Relaxed point defects in MgPSe3 (R-3)

Each is one defect in a periodic cell, named by the atoms that it adds and removes. Nearby atoms may have rearranged, and its site needn't be the most stable one. Unless it was free, the lattice is the bulk crystal's, which may come from another functional.

Mg in place of one P atom (Mg11P9Se30, charge +1), loosely relaxed in r2SCAN+rVV10:
50
Lattice="0 -7.3828 -6.7447 9.5905 -5.5371 0 -3.1968 -9.2285 6.7447" pbc="T T T"
Se 7.431 -12.941 -5.083
Se 4.309 -10.929 -5.141
Se 1.091 -9.164 -5.083
P 6.407 -14.787 -4.462
P 3.202 -9.16 -4.489
Mg 3.126 -12.934 -3.563
Mg 0.13 -11.285 -3.604
Mg 6.338 -11.083 -3.37
Mg -0.027 -7.393 -3.427
Mg 6.346 -7.367 -3.295
Mg 3.088 -5.52 -3.276
P 3.2 -9.286 -2.274
P 6.333 -14.721 -2.23
Se 1.823 -14.886 -2.103
P -0.033 -3.716 -2.132
Se 5.238 -12.909 -1.69
Se 2.126 -11.11 -1.741
Se -1.091 -9.242 -1.652
Se 5.274 -5.427 -1.69
Se 5.232 -16.501 -1.579
Se -0.989 -12.853 -1.602
Se 8.486 -11.138 -1.633
Se 5.287 -9.233 -1.628
Se 2.115 -7.457 -1.601
Se 8.437 -7.474 -1.497
Se 2.089 -3.75 -1.533
Mg 0.115 -7.525 0.326
Se 1.248 -12.386 1.499
Se 1.215 -5.581 1.485
Se 4.313 -7.357 1.612
Se 1.062 -16.509 1.74
Se -2.12 -14.68 1.725
Se 4.18 -14.71 1.685
Se 4.633 -11.117 1.702
Se 1.165 -9.935 1.727
Se 7.464 -9.253 1.717
Se 4.267 -18.433 1.76
Se -2.172 -11.055 1.871
P 3.372 -12.78 2.301
Se -1.635 -7.516 2.343
P 6.362 -18.439 2.391
Mg 3.284 -9.297 3.236
Mg 6.311 -14.827 3.595
Mg 6.449 -11.003 3.638
Mg -0.167 -10.951 3.782
P -0.378 -7.414 4.29
P 3.191 -12.831 4.528
Se 5.275 -12.937 5.206
Se 2.201 -10.997 5.158
Se -1.21 -9.146 5.391

Mg in place of one P atom (Mg11P9Se30, charge +3), loosely relaxed in r2SCAN+rVV10:
50
Lattice="0 -7.3828 -6.7447 9.5905 -5.5371 0 -3.1968 -9.2285 6.7447" pbc="T T T"
Se 7.402 -13.022 -5.198
Se 4.15 -11.149 -5.171
Se 1.07 -9.297 -5.195
P 3.166 -9.277 -4.549
P 6.418 -14.83 -4.442
Mg 6.308 -11.069 -3.646
Mg -0.001 -7.4 -3.648
Mg 0.084 -11.14 -3.485
Mg 6.371 -7.394 -3.362
Mg 3.324 -12.934 -3.243
P 3.182 -9.311 -2.326
P 0 -3.679 -2.284
P 6.459 -14.743 -2.214
P 0.05 -14.827 -1.994
Se 8.335 -11.01 -1.869
Se 2.173 -7.389 -1.783
Se 2.101 -11.097 -1.67
Se -0.948 -9.253 -1.741
Se 5.284 -9.314 -1.731
Se 5.286 -5.521 -1.684
Se 2.188 -14.849 -1.552
Se -0.984 -12.961 -1.635
Se 5.478 -12.886 -1.603
Se 8.534 -7.431 -1.608
Se 2.052 -3.94 -1.554
Se 5.524 -16.585 -1.466
Mg -0.143 -7.13 -0.347
Se 4.333 -18.363 1.601
Se 1.076 -16.699 1.602
Se -2.118 -14.717 1.572
Se 4.213 -14.746 1.648
Se 1.177 -5.792 1.633
Se 7.557 -12.993 1.673
Se 1.094 -12.745 1.687
Se 4.331 -11.086 1.706
Se 7.452 -9.297 1.714
Se -2.029 -11.065 1.774
Se 4.265 -7.437 1.805
P 6.436 -18.441 2.241
P 3.216 -12.894 2.283
Se 0.183 -7.792 2.441
Mg 0.058 -14.751 3.199
Mg 6.301 -14.832 3.389
Mg 6.408 -11.113 3.465
Mg 3.503 -9.345 3.598
Mg -0.035 -11.32 3.676
P 3.207 -12.944 4.496
Se 5.321 -12.979 5.115
Se 2.186 -11.086 5.131
Se -1.092 -9.254 5.191

Mg in place of one P atom (Mg11P9Se30, charge -1), relaxed in r2SCAN+rVV10:
50
Lattice="0 -7.3828 -6.7447 9.5905 -5.5371 0 -3.1968 -9.2285 6.7447" pbc="T T T"
Se 4.345 -10.915 -5.086
Se 7.43 -12.93 -5.032
Se 1.09 -9.093 -5.024
P 3.202 -9.163 -4.428
Mg 3.058 -12.863 -3.627
Mg 0.021 -11.146 -3.433
Mg 6.355 -11.089 -3.288
Mg -0.029 -7.376 -3.345
Mg 6.389 -7.38 -3.29
Mg 3.226 -5.494 -3.28
P 6.267 -14.741 -2.265
Se 1.818 -14.772 -2.155
P 3.185 -9.271 -2.209
P 0.038 -3.701 -2.158
Se 5.114 -16.51 -1.682
Se 5.185 -12.925 -1.695
Se 2.136 -11.101 -1.682
Se 8.542 -11.108 -1.6
Se -1.189 -9.254 -1.637
Se 5.29 -9.223 -1.585
Se 2.115 -7.399 -1.606
Se 5.352 -5.511 -1.563
Se 2.166 -3.635 -1.636
Se -1.068 -12.873 -1.539
Se 8.495 -7.478 -1.509
Mg 0.386 -7.388 0.69
Se 1.139 -9.58 1.471
Se 1.126 -5.204 1.509
Se 4.269 -7.349 1.567
Se 1.194 -13.067 1.7
Se 4.449 -11.241 1.712
Se -2.161 -11.09 1.742
Se 7.422 -9.226 1.727
Se 4.271 -18.491 1.792
Se 1.06 -16.544 1.77
Se 4.38 -14.817 1.803
Se -2.131 -14.729 1.753
P 3.286 -12.989 2.345
Se -1.716 -7.382 2.347
P 6.343 -7.389 2.263
P 6.391 -18.451 2.365
Mg 3.073 -9.277 3.082
Mg 0.054 -11.007 3.293
Mg 6.414 -14.837 3.586
Mg 6.372 -11.014 3.591
P -0.391 -7.369 4.251
P 3.221 -12.915 4.56
Se 2.16 -11.065 5.074
Se 5.307 -12.938 5.234
Se -1.052 -9.253 5.203

Mg in place of one P atom (Mg11P9Se30, charge -3), loosely relaxed in r2SCAN+rVV10:
50
Lattice="0 -7.3828 -6.7447 9.5905 -5.5371 0 -3.1968 -9.2285 6.7447" pbc="T T T"
Se 7.475 -12.913 -5.061
Se 4.344 -10.969 -5.054
Se 1.113 -9.101 -5.025
P 3.219 -9.197 -4.428
Mg 3.085 -12.958 -3.497
Mg 0.035 -11.195 -3.472
Mg 6.398 -11.092 -3.319
Mg -0.003 -7.376 -3.301
Mg 6.386 -7.374 -3.263
Mg 3.209 -5.539 -3.29
P 6.365 -14.796 -2.337
P 0.038 -3.654 -2.254
P 3.196 -9.252 -2.213
Se 5.305 -16.628 -1.795
Se 2.1 -14.762 -1.759
Se 5.283 -12.979 -1.744
Se -1.048 -12.946 -1.74
Se 2.159 -11.085 -1.669
Se -1.104 -9.282 -1.728
Se 8.582 -7.362 -1.66
Se 2.152 -3.628 -1.703
Se 8.548 -11.027 -1.633
Se 5.317 -9.253 -1.601
Se 2.154 -7.403 -1.591
Se 5.332 -5.511 -1.564
Se 7.162 -12.934 1.535
Se 1.188 -9.494 1.528
Se 1.229 -5.249 1.526
Se -2.154 -11.109 1.601
Se 7.475 -9.191 1.57
Mg 0.005 -7.366 1.574
Se 4.291 -7.364 1.572
Se 4.268 -18.465 1.741
Se -2.149 -14.766 1.717
Se 4.167 -14.836 1.742
Se 1.058 -13.029 1.735
Se 4.219 -11.16 1.712
Se 1.081 -16.59 1.758
P 6.391 -7.393 2.195
P 6.405 -18.444 2.275
P 3.172 -12.963 2.319
Mg 6.492 -14.673 3.271
Mg 6.486 -11.179 3.27
Mg 0.027 -10.941 3.273
Mg 3.052 -9.206 3.26
P 0.004 -7.367 4.123
P 3.199 -12.912 4.535
Se -1.041 -9.176 5.013
Se 5.311 -12.948 5.117
Se 2.126 -11.095 5.124

Mg in place of one P atom (Mg11P9Se30, charge +2, atomic moments summing to 0.6 μB), relaxed in r2SCAN+rVV10:
50
Lattice="0 -7.3828 -6.7447 9.5905 -5.5371 0 -3.1968 -9.2285 6.7447" pbc="T T T"
Se 7.427 -12.998 -5.157
Se 4.24 -11.061 -5.161
Se 1.095 -9.233 -5.165
P 6.439 -14.828 -4.453
P 3.193 -9.235 -4.527
Mg 0.016 -7.384 -3.573
Mg 0.126 -11.175 -3.529
Mg 6.316 -11.096 -3.529
Mg 3.24 -12.945 -3.376
Mg 6.353 -7.385 -3.32
P 3.198 -9.301 -2.303
P 6.485 -14.754 -2.22
P -0.005 -3.679 -2.247
Se -0.944 -13.047 -1.791
Se 8.397 -11.05 -1.798
Se 2.205 -7.373 -1.755
Se 2.155 -14.874 -1.681
Se 2.125 -11.095 -1.667
Se 5.296 -9.291 -1.688
Se -0.924 -9.218 -1.72
Se 5.265 -5.481 -1.663
Se 5.403 -12.94 -1.638
Se 8.51 -7.435 -1.57
Se 2.069 -3.883 -1.572
Se 5.566 -16.623 -1.513
Mg 0.027 -7.041 -0.15
Se 1.099 -16.649 1.644
Se -2.134 -14.71 1.594
Se 1.239 -5.573 1.6
Se 4.291 -18.4 1.664
Se 4.159 -14.766 1.672
Se 7.473 -13.102 1.668
Se 1.07 -12.7 1.694
Se 4.341 -11.114 1.691
Se 7.488 -9.279 1.688
Se -2.099 -11.079 1.788
Se 4.297 -7.445 1.757
P 6.396 -18.456 2.278
P 3.19 -12.895 2.287
Se 0.059 -8.261 2.289
Mg 0.045 -14.699 3.21
Mg 6.281 -14.827 3.438
Mg 6.46 -11.152 3.405
Mg 3.53 -9.329 3.568
Mg -0.094 -11.177 3.658
P 3.186 -12.909 4.502
P 0.034 -7.565 4.531
Se 5.294 -12.947 5.127
Se 2.175 -11.04 5.105
Se -1.147 -9.25 5.295

Mg in place of one P atom (Mg11P9Se30, charge -2, atomic moments summing to 0.6 μB), loosely relaxed in r2SCAN+rVV10:
50
Lattice="0 -7.3828 -6.7447 9.5905 -5.5371 0 -3.1968 -9.2285 6.7447" pbc="T T T"
Se 7.458 -12.921 -5.058
Se 4.342 -10.958 -5.069
Se 1.103 -9.103 -5.054
P 3.209 -9.187 -4.445
Mg 3.087 -12.922 -3.521
Mg 0.028 -11.172 -3.468
Mg 6.384 -11.085 -3.319
Mg -0.006 -7.381 -3.341
Mg 6.38 -7.379 -3.302
Mg 3.22 -5.523 -3.308
P 6.334 -14.764 -2.295
P 3.186 -9.257 -2.225
P 0.042 -3.677 -2.232
Se 1.988 -14.765 -1.942
Se 5.236 -16.565 -1.711
Se -1.028 -12.939 -1.74
Se 5.277 -12.939 -1.694
Se 2.147 -11.087 -1.678
Se -1.123 -9.268 -1.695
Se 2.158 -3.644 -1.684
Se 8.552 -11.063 -1.637
Se 5.302 -9.235 -1.611
Se 2.137 -7.397 -1.61
Se 8.537 -7.422 -1.605
Se 5.343 -5.518 -1.577
Mg 0.153 -7.385 1.039
Se 1.18 -9.525 1.527
Se 1.194 -5.247 1.533
Se -2.157 -11.115 1.643
Se 7.438 -9.206 1.648
Se 4.285 -7.346 1.583
Se 4.266 -18.475 1.74
Se 1.064 -16.577 1.736
Se -2.135 -14.753 1.706
Se 4.255 -14.822 1.743
Se 1.119 -13.042 1.699
Se 4.32 -11.191 1.697
Se 7.42 -12.91 1.928
P 6.373 -7.384 2.23
P 6.395 -18.457 2.292
P 3.22 -12.971 2.323
Mg 3.078 -9.217 3.21
Mg 0.031 -10.982 3.278
Mg 6.429 -14.784 3.417
Mg 6.407 -11.069 3.458
P -0.152 -7.365 3.975
P 3.206 -12.915 4.541
Se -1.026 -9.188 4.995
Se 2.141 -11.082 5.096
Se 5.304 -12.953 5.168

Mg in place of one Se atom (Mg11P10Se29, charge +2), relaxed in r2SCAN+rVV10:
50
Lattice="0 -7.3828 -6.7447 9.5905 -5.5371 0 -3.1968 -9.2285 6.7447" pbc="T T T"
Se 4.15 -11.109 -5.298
Se 1.11 -9.325 -5.304
Se 7.495 -12.885 -5.216
P 3.205 -9.235 -4.637
P 6.427 -14.66 -4.489
Mg 6.226 -10.99 -3.783
Mg 0.178 -7.487 -3.785
Mg 3.174 -12.854 -3.478
Mg 0.082 -11.096 -3.495
P 3.18 -9.279 -2.412
P 0.007 -14.705 -2.272
P 6.504 -14.578 -2.26
P -0.14 -3.967 -2.099
Se 2.128 -11.094 -1.775
Se 5.299 -9.242 -1.808
Se 2.168 -7.424 -1.796
Se 2.145 -14.706 -1.725
Se -1.023 -12.844 -1.699
Se 5.648 -12.592 -1.685
Se -0.909 -8.845 -1.719
Se 5.325 -5.506 -1.664
Se 8.437 -7.583 -1.553
Se 2.036 -3.874 -1.62
Se 5.445 -16.352 -1.547
Mg 8.24 -11.85 -0.626
Se 0.926 -5.655 1.405
Se 4.309 -18.373 1.629
Se 1.072 -16.63 1.561
Se -2.108 -14.687 1.594
Se 4.262 -14.71 1.675
Se 7.432 -12.914 1.695
Se 1.098 -12.846 1.691
Se 4.288 -11.049 1.711
Se 1.029 -9.287 1.686
Se 4.307 -7.325 1.69
Se 7.445 -9.168 1.753
Se -2.16 -11.131 1.886
P 3.207 -12.886 2.301
P -0.009 -7.464 2.261
P 6.359 -18.517 2.425
Mg 3.188 -16.569 3.348
Mg 0.034 -14.742 3.302
Mg 3.206 -9.217 3.391
Mg 6.277 -14.894 3.543
Mg -0.022 -11.121 3.538
Mg 6.345 -11.008 3.489
P 3.202 -12.898 4.517
Se 5.321 -12.919 5.123
Se 2.184 -11.052 5.142
Se -1.065 -9.124 5.139

Mg in place of one Se atom (Mg11P10Se29, charge -2), loosely relaxed in r2SCAN+rVV10:
50
Lattice="0 -7.3828 -6.7447 9.5905 -5.5371 0 -3.1968 -9.2285 6.7447" pbc="T T T"
Se 1.149 -9.298 -5.068
Se 7.395 -12.654 -5.023
Se 4.136 -11.023 -5.037
P 3.177 -9.228 -4.162
Mg -0.042 -7.49 -3.655
Mg -0.039 -11.187 -3.608
Mg 6.182 -11.043 -3.454
Mg 3.333 -12.922 -3.16
Mg 6.343 -7.391 -3.204
Mg 2.94 -5.495 -3.111
P 6.419 -14.741 -2.506
P -0.096 -3.65 -2.129
Se 5.431 -16.648 -1.948
Se -1.083 -9.338 -1.889
P 3.212 -9.242 -1.924
Se -1.07 -12.988 -1.789
Se 2.09 -11.178 -1.689
Se 2.082 -3.427 -1.654
Se 2.141 -14.884 -1.626
Se 5.494 -12.942 -1.57
Se 5.478 -9.406 -1.619
Se 8.52 -7.24 -1.647
Se 1.286 -6.9 -1.649
Se 5.31 -5.443 -1.592
Mg -0.429 -5.646 -0.337
Se 7.802 -9.76 1.152
Se 4.253 -11.162 1.534
Se -2.166 -14.617 1.616
Se 7.636 -13.19 1.551
Se 1.166 -9.337 1.624
Se 4.255 -18.352 1.74
Se 4.209 -14.788 1.683
Se 1.029 -13.003 1.709
Se -2.197 -11.051 1.677
Se 4.239 -7.171 1.696
Se 1.283 -5.753 1.78
Se 0.953 -16.571 1.96
P 6.446 -7.299 2.061
P 3.159 -12.948 2.23
P 0.116 -7.547 2.295
P 6.354 -18.403 2.383
Mg 6.54 -11.098 2.979
Mg 3.304 -9.206 3.233
Mg -0.005 -11.066 3.312
Mg 6.375 -14.796 3.4
P 3.203 -12.889 4.446
P 0.037 -7.439 4.497
Se 5.348 -12.817 4.947
Se 2.184 -11.041 5.017
Se -1.032 -9.245 5.094

Mg in place of one Se atom (Mg11P10Se29, charge -4), relaxed in r2SCAN+rVV10:
50
Lattice="0 -7.3828 -6.7447 9.5905 -5.5371 0 -3.1968 -9.2285 6.7447" pbc="T T T"
Se 7.345 -12.844 -5.123
Se 1.158 -9.223 -4.999
Se 4.255 -10.997 -4.918
P 3.194 -9.224 -4.099
Mg -0.029 -11.146 -3.632
Mg -0.157 -7.355 -3.538
Mg 6.551 -11.086 -3.312
Mg 3.304 -12.875 -3.187
Mg 6.384 -7.485 -3.163
Mg 2.902 -5.507 -3.059
P 6.344 -14.735 -2.403
P -0.04 -3.715 -1.973
Se 5.409 -16.692 -1.907
P 3.196 -9.183 -1.88
Se -1.074 -12.951 -1.818
Se -1.127 -9.323 -1.844
Se 2.045 -11.121 -1.686
Se 8.556 -7.235 -1.69
Se 2.27 -3.367 -1.709
Se 2.138 -14.852 -1.65
Se 5.482 -9.477 -1.606
Se 5.326 -5.449 -1.628
Se 5.365 -12.98 -1.489
Se 1.253 -6.846 -1.545
Mg 8.547 -11.307 -0.868
Se 7.867 -9.76 1.078
Se 7.628 -13.152 1.548
Se 4.259 -11.145 1.517
Se 1.16 -9.286 1.607
Se 4.287 -18.369 1.732
Se 4.22 -14.807 1.655
Se -2.174 -14.653 1.672
Se 1.059 -12.998 1.66
Se -2.16 -11.1 1.685
Se 4.22 -7.221 1.717
Se 1.299 -5.678 1.744
Se 0.981 -16.568 2.021
P 3.179 -12.956 2.193
P 0.142 -7.453 2.243
P 6.407 -7.419 2.177
P 6.357 -18.447 2.507
Mg 6.563 -11.038 2.925
Mg 3.297 -9.207 3.236
Mg 6.407 -14.834 3.338
Mg 0.012 -11.054 3.26
P 3.221 -12.897 4.408
P 0.038 -7.405 4.449
Se 5.368 -12.833 4.892
Se 2.229 -11.026 4.977
Se -1.021 -9.211 5.053

Mg in place of one Se atom (Mg11P10Se29, charge +1, atomic moments summing to 0.4 μB), loosely relaxed in r2SCAN+rVV10:
50
Lattice="0 -7.3828 -6.7447 9.5905 -5.5371 0 -3.1968 -9.2285 6.7447" pbc="T T T"
Se 4.222 -11.053 -5.19
Se 1.114 -9.244 -5.187
Se 7.482 -12.893 -5.149
P 6.406 -14.7 -4.532
P 3.219 -9.207 -4.537
Mg 6.292 -11.041 -3.579
Mg 0.091 -7.442 -3.583
Mg 3.184 -12.866 -3.456
Mg 0.061 -11.08 -3.472
Mg 6.423 -7.35 -3.324
P 6.427 -14.719 -2.308
P 3.185 -9.26 -2.314
P -0.051 -3.8 -2.012
Se 2.134 -14.727 -1.746
Se -1.038 -12.872 -1.732
Se 5.436 -12.832 -1.677
Se 2.125 -11.091 -1.725
Se 5.319 -9.264 -1.713
Se -1.025 -9.134 -1.706
Se 2.127 -7.406 -1.719
Se 5.351 -5.472 -1.659
Se 5.361 -16.506 -1.645
Se 8.524 -7.373 -1.591
Se 2.159 -3.706 -1.638
Mg 8.13 -11.922 -0.86
Se 1.019 -5.582 1.48
Se 4.251 -14.731 1.64
Se 1.091 -12.869 1.649
Se 7.488 -12.877 1.603
Se 4.276 -11.075 1.633
Se 1.048 -9.246 1.622
Se 4.29 -7.329 1.634
Se 4.31 -18.413 1.731
Se 1.082 -16.605 1.652
Se -2.132 -14.698 1.693
Se 7.459 -9.175 1.662
Se -2.164 -11.135 1.795
P 3.198 -12.904 2.248
P 0.039 -7.408 2.219
P 6.378 -18.486 2.503
Mg 3.208 -9.221 3.327
Mg 6.323 -14.835 3.42
Mg 0.013 -14.714 3.372
Mg -0.011 -11.087 3.437
Mg 6.359 -11.022 3.385
P 0.005 -7.336 4.435
P 3.215 -12.88 4.465
Se 5.338 -12.892 5.051
Se 2.188 -11.037 5.08
Se -1.066 -9.138 5.07

Mg in place of one Se atom (Mg11P10Se29, charge -1, atomic moments summing to 0.6 μB), loosely relaxed in r2SCAN+rVV10:
50
Lattice="0 -7.3828 -6.7447 9.5905 -5.5371 0 -3.1968 -9.2285 6.7447" pbc="T T T"
Se 7.459 -12.765 -5.129
Se 4.163 -11.033 -5.081
Se 1.154 -9.323 -5.021
P 3.204 -9.247 -4.184
Mg -0.019 -7.49 -3.628
Mg 6.229 -11.098 -3.546
Mg 0.076 -11.142 -3.383
Mg 3.331 -12.923 -3.238
Mg 6.341 -7.384 -3.234
Mg 2.941 -5.523 -3.071
P 6.454 -14.833 -2.514
P -0.08 -3.605 -2.105
P 3.268 -9.264 -1.953
Se 5.38 -16.653 -1.885
Se -1.072 -9.299 -1.832
Se 2.151 -14.872 -1.687
Se -1.064 -12.995 -1.746
Se 5.516 -12.99 -1.709
Se 5.53 -9.447 -1.672
Se 2.175 -11.205 -1.628
Se 8.508 -7.22 -1.644
Se 1.248 -6.893 -1.581
Se 5.306 -5.454 -1.586
Se 2.096 -3.426 -1.638
Mg -0.494 -5.525 -0.325
Se 7.629 -13.017 1.485
Se 4.256 -11.172 1.542
Se 7.735 -9.533 1.453
Se 1.132 -9.301 1.576
Se 4.231 -7.274 1.616
Se 4.247 -18.39 1.732
Se 4.218 -14.788 1.654
Se -2.15 -14.632 1.658
Se 1.026 -13.012 1.69
Se -2.208 -11.076 1.684
Se 1.23 -5.65 1.749
Se 0.947 -16.578 1.936
P 6.421 -7.336 2.008
P 3.151 -12.963 2.221
P 0.112 -7.494 2.252
P 6.34 -18.426 2.4
Mg 6.454 -11.112 3.149
Mg 3.258 -9.257 3.235
Mg -0.001 -11.074 3.285
Mg 6.354 -14.783 3.354
P 3.183 -12.902 4.437
P 0.037 -7.426 4.461
Se 5.327 -12.86 4.974
Se 2.158 -11.054 5.014
Se -1.039 -9.236 5.028

Mg in place of one Se atom (Mg11P10Se29, charge -3, atomic moments summing to 0.3 μB), loosely relaxed in r2SCAN+rVV10:
50
Lattice="0 -7.3828 -6.7447 9.5905 -5.5371 0 -3.1968 -9.2285 6.7447" pbc="T T T"
Se 7.366 -12.79 -5.076
Se 4.239 -11.004 -4.95
Se 1.169 -9.257 -5.027
P 3.203 -9.225 -4.124
Mg -0.023 -11.166 -3.624
Mg -0.097 -7.431 -3.59
Mg 6.407 -11.098 -3.329
Mg 3.306 -12.897 -3.187
Mg 6.371 -7.446 -3.18
Mg 2.917 -5.507 -3.076
P 6.367 -14.74 -2.416
P -0.038 -3.671 -2.059
Se 5.415 -16.682 -1.908
P 3.204 -9.198 -1.9
Se -1.074 -12.963 -1.816
Se -1.112 -9.331 -1.848
Se 2.073 -11.139 -1.685
Se 8.56 -7.234 -1.675
Se 2.184 -3.384 -1.683
Se 2.136 -14.859 -1.637
Se 5.47 -9.433 -1.594
Se 1.255 -6.86 -1.582
Se 5.326 -5.449 -1.608
Se 5.396 -12.972 -1.498
Mg -0.92 -5.762 -0.75
Se 7.856 -9.754 1.084
Se 7.638 -13.158 1.539
Se 4.251 -11.146 1.532
Se -2.166 -14.638 1.645
Se 1.165 -9.301 1.612
Se 4.217 -14.795 1.672
Se 1.049 -12.999 1.685
Se -2.182 -11.075 1.671
Se 4.236 -7.213 1.713
Se 1.293 -5.697 1.739
Se 4.276 -18.389 1.755
Se 0.975 -16.565 1.993
P 3.171 -12.951 2.214
P 0.145 -7.474 2.25
P 6.423 -7.391 2.165
P 6.369 -18.42 2.436
Mg 6.559 -11.05 2.933
Mg 3.294 -9.205 3.249
Mg 0.004 -11.05 3.276
Mg 6.398 -14.801 3.359
P 3.212 -12.895 4.431
P 0.041 -7.411 4.456
Se 5.357 -12.822 4.921
Se 2.197 -11.041 5.001
Se -1.022 -9.216 5.06

P in place of one Mg atom (Mg9P11Se30, charge +1), relaxed in r2SCAN+rVV10:
50
Lattice="0 -7.3828 -6.7447 9.5905 -5.5371 0 -3.1968 -9.2285 6.7447" pbc="T T T"
Se 7.545 -12.948 -5.068
Se 4.188 -11.046 -5.125
Se 1.041 -9.166 -5.052
P 3.197 -9.202 -4.474
Mg 3.178 -12.929 -3.384
Mg -0.006 -11.132 -3.418
Mg 6.37 -11.062 -3.4
P -0.004 -7.401 -3.364
Mg 6.393 -7.363 -3.352
P 6.383 -14.747 -2.314
P 3.177 -9.243 -2.268
P 0.019 -3.697 -2.26
Se 5.356 -16.573 -1.679
Se 2.123 -14.795 -1.702
Se -1.053 -12.947 -1.674
Se 5.337 -12.925 -1.69
Se 2.116 -11.06 -1.672
Se 8.543 -11.096 -1.683
Se -1.056 -9.213 -1.736
Se 5.281 -9.219 -1.652
Se 2.085 -7.394 -1.668
Se 8.53 -7.431 -1.633
Se 5.356 -5.504 -1.628
Se 2.122 -3.702 -1.643
Se 7.472 -12.923 1.633
Se -2.124 -11.141 1.648
Se 4.272 -11.112 1.636
Se 1.044 -9.228 1.623
Se 7.441 -9.236 1.617
Se 4.308 -7.319 1.584
Se 1.07 -5.577 1.623
Se 4.266 -18.447 1.669
Se 1.059 -16.613 1.666
Se -2.162 -14.801 1.696
Se 4.242 -14.761 1.654
Se 1.08 -12.912 1.674
P -0.007 -7.4 2.234
P 6.411 -7.401 2.223
P 6.374 -18.47 2.279
P 3.199 -12.926 2.266
Mg 6.397 -14.776 3.349
Mg 3.202 -9.234 3.306
Mg 0.027 -14.751 3.392
Mg 0.018 -11.067 3.388
Mg 6.388 -11.096 3.365
P 3.212 -12.904 4.484
P 0.004 -7.392 4.452
Se 5.33 -12.939 5.072
Se 2.17 -11.069 5.086
Se -1.061 -9.212 5.071

P in place of one Mg atom (Mg9P11Se30, charge +3), loosely relaxed in r2SCAN+rVV10:
50
Lattice="0 -7.3828 -6.7447 9.5905 -5.5371 0 -3.1968 -9.2285 6.7447" pbc="T T T"
Se 4.107 -11.026 -5.162
Se 7.622 -12.923 -5.044
Se 0.979 -9.076 -5.001
P 3.191 -9.155 -4.49
Mg 3.158 -12.943 -3.363
Mg -0.012 -11.194 -3.407
Mg 6.292 -11.019 -3.404
P -0.024 -7.376 -3.413
P 6.384 -14.693 -2.324
P 3.127 -9.266 -2.281
P 0.043 -3.729 -2.266
Se 8.593 -11.224 -1.767
Se -0.987 -9.082 -1.827
Se 1.94 -7.394 -1.776
Se 2.134 -14.795 -1.682
Se 5.333 -12.884 -1.695
Se 2.089 -11.071 -1.661
Se 5.445 -16.535 -1.644
Se -1.064 -12.97 -1.649
Se 5.218 -9.156 -1.638
Se 8.492 -7.521 -1.619
Se 5.381 -5.52 -1.595
Se 2.125 -3.703 -1.627
Se 7.48 -12.95 1.622
Se -2.11 -11.205 1.64
Se 1.08 -9.222 1.614
Se 7.46 -9.244 1.617
Se 4.345 -7.273 1.589
Se 1.083 -5.585 1.616
Se 4.235 -18.458 1.655
Se 1.049 -16.582 1.651
Se -2.205 -14.891 1.737
Se 4.255 -14.764 1.66
Se 1.084 -12.901 1.684
Se 4.273 -11.112 1.651
P -0.001 -7.415 2.236
P 6.434 -7.411 2.214
P 6.335 -18.489 2.268
P 3.211 -12.932 2.285
Mg 3.212 -9.242 3.332
Mg 3.192 -16.566 3.373
Mg 6.398 -14.785 3.368
Mg 0.094 -14.713 3.412
Mg 0.062 -11.052 3.398
Mg 6.392 -11.131 3.365
P 3.225 -12.902 4.506
P 0.019 -7.407 4.456
Se 5.342 -12.95 5.096
Se 2.194 -11.065 5.115
Se -1.051 -9.231 5.072

P in place of one Mg atom (Mg9P11Se30, charge -1), loosely relaxed in r2SCAN+rVV10:
50
Lattice="0 -7.3828 -6.7447 9.5905 -5.5371 0 -3.1968 -9.2285 6.7447" pbc="T T T"
Se 4.525 -11.148 -5.068
Se 7.332 -12.944 -5.049
Se 0.601 -9.201 -4.988
P 3.361 -9.194 -5.028
P -0.087 -7.673 -3.579
Mg 3.227 -12.852 -3.468
Mg -0.061 -11.133 -3.396
Mg 6.464 -7.381 -3.327
Mg 6.426 -11.039 -3.25
P 3.182 -9.215 -2.739
P 0.031 -14.75 -2.258
P 6.333 -14.757 -2.246
P 0.018 -3.708 -2.212
Se 2.164 -11.004 -1.888
Se 2.045 -7.472 -1.937
Se 5.189 -9.182 -1.771
Se 2.145 -14.719 -1.699
Se -1.129 -9.246 -1.665
Se 5.307 -16.588 -1.596
Se -1.051 -12.935 -1.639
Se 5.291 -12.944 -1.612
Se 8.578 -7.373 -1.646
Se 5.354 -5.52 -1.62
Se 2.145 -3.726 -1.629
Se 8.513 -10.981 -1.536
Se -2.102 -14.763 1.634
Se 4.208 -7.406 1.649
Se 1.051 -5.564 1.614
Se 4.335 -18.473 1.709
Se 1.357 -16.484 1.666
Se 4.35 -14.703 1.702
Se 1.112 -12.875 1.698
Se 7.469 -12.909 1.711
Se -2.095 -11.11 1.714
Se 4.267 -11.086 1.704
Se 7.302 -9.28 1.678
Se 1.035 -9.223 1.668
P 6.434 -18.495 2.31
P 3.226 -12.92 2.307
P 0.004 -7.376 2.266
P 6.312 -7.418 2.282
Mg 0.042 -14.816 3.313
Mg 6.441 -14.769 3.426
Mg 0.009 -11.09 3.441
Mg 3.181 -9.232 3.384
Mg 6.353 -11.085 3.453
P 3.203 -12.922 4.527
Se 5.318 -12.931 5.141
Se 2.155 -11.079 5.125
Se -1.014 -9.193 5.131
